Relaxed crystal structures

Ca5Sb3F (P63/mcm), relaxed in r2SCAN:
{"group": "P6_3/mcm", "cell": {"a": 8.979, "c": 6.803}, "sites": [["Ca", "4d", "1/3", "2/3", 0], ["Ca", "6g", 0.2393, 0, 0.25], ["Sb", "6g", 0.6089, 0, 0.25], ["F", "2b", 0, 0, 0]]}

Ca5Sb3F (P63/mcm), relaxed in r2SCAN:
{"group": "P6_3/mcm", "cell": {"a": 9.037, "c": 7.092}, "sites": [["Ca", "4d", "1/3", "2/3", 0], ["Ca", "6g", 0.2491, 0, 0.25], ["Sb", "6g", 0.608, 0, 0.25], ["F", "2a", 0, 0, 0.25]]}

Ca4GeSbF (I4mm), relaxed in r2SCAN:
{"group": "I4mm", "cell": {"a": 4.642, "c": 16.585}, "sites": [["Ca", "4b", 0, 0.5, 0.003], ["Ca", "2a", 0, 0, 0.169], ["Ca", "2a", 0, 0, 0.8038], ["Sb", "2a", 0, 0, 0.361], ["Ge", "2a", 0, 0, 0.6244], ["F", "2a", 0, 0, 0.0033]]}

Ba2Ca2GeSbF (I4mm), relaxed in r2SCAN:
{"group": "I4mm", "cell": {"a": 4.849, "c": 17.843}, "sites": [["Ca", "4b", 0, 0.5, 0], ["Ba", "2a", 0, 0, 0.1642], ["Ba", "2a", 0, 0, 0.8111], ["Sb", "2a", 0, 0, 0.3699], ["Ge", "2a", 0, 0, 0.6121], ["F", "2a", 0, 0, -0.0056]]}

Ba2Ca2SnSbF (Cmcm), relaxed in r2SCAN:
{"group": "Cmcm", "cell": {"a": 6.986, "b": 18.234, "c": 6.984}, "sites": [["Ca", "8d", 0.25, 0.25, 0], ["Ba", "4c", 0, 0.4232, 0.25], ["Ba", "4c", 0, 0.074, 0.25], ["Sn", "4c", 0, 0.8714, 0.25], ["Sb", "4c", 0, 0.6278, 0.25], ["F", "4c", 0, 0.2519, 0.25]]}

KBaCa2Sb2F (Cmcm), relaxed in r2SCAN:
{"group": "Cmcm", "cell": {"a": 6.922, "b": 18.062, "c": 6.941}, "sites": [["Ca", "8d", 0.25, 0.25, 0], ["Ba", "4c", 0, 0.4256, 0.25], ["K", "4c", 0, 0.0697, 0.25], ["Sb", "4c", 0, 0.867, 0.25], ["Sb", "4c", 0, 0.6276, 0.25], ["F", "4c", 0, 0.2574, 0.25]]}

KBaCa2Sb2F (I4mm), relaxed in r2SCAN:
{"group": "I4mm", "cell": {"a": 4.909, "c": 17.902}, "sites": [["Ca", "4b", 0, 0.5, 0], ["Ba", "2a", 0, 0, 0.186], ["K", "2a", 0, 0, 0.83], ["Sb", "2a", 0, 0, 0.385], ["Sb", "2a", 0, 0, 0.6262], ["F", "2a", 0, 0, 0.0084]]}

KBaCa2Sb2F (P4/nmm), relaxed in r2SCAN:
{"group": "P4/nmm", "origin": 2, "cell": {"a": 5.11, "c": 17.89}, "sites": [["F", "2a", 0.75, 0.25, 0], ["Ba", "2c", 0.25, 0.25, 0.0545], ["Sb", "2c", 0.25, 0.25, 0.8402], ["Ca", "4f", 0.75, 0.25, 0.2609], ["Sb", "2c", 0.25, 0.25, 0.3624], ["K", "2c", 0.25, 0.25, 0.5628]]}
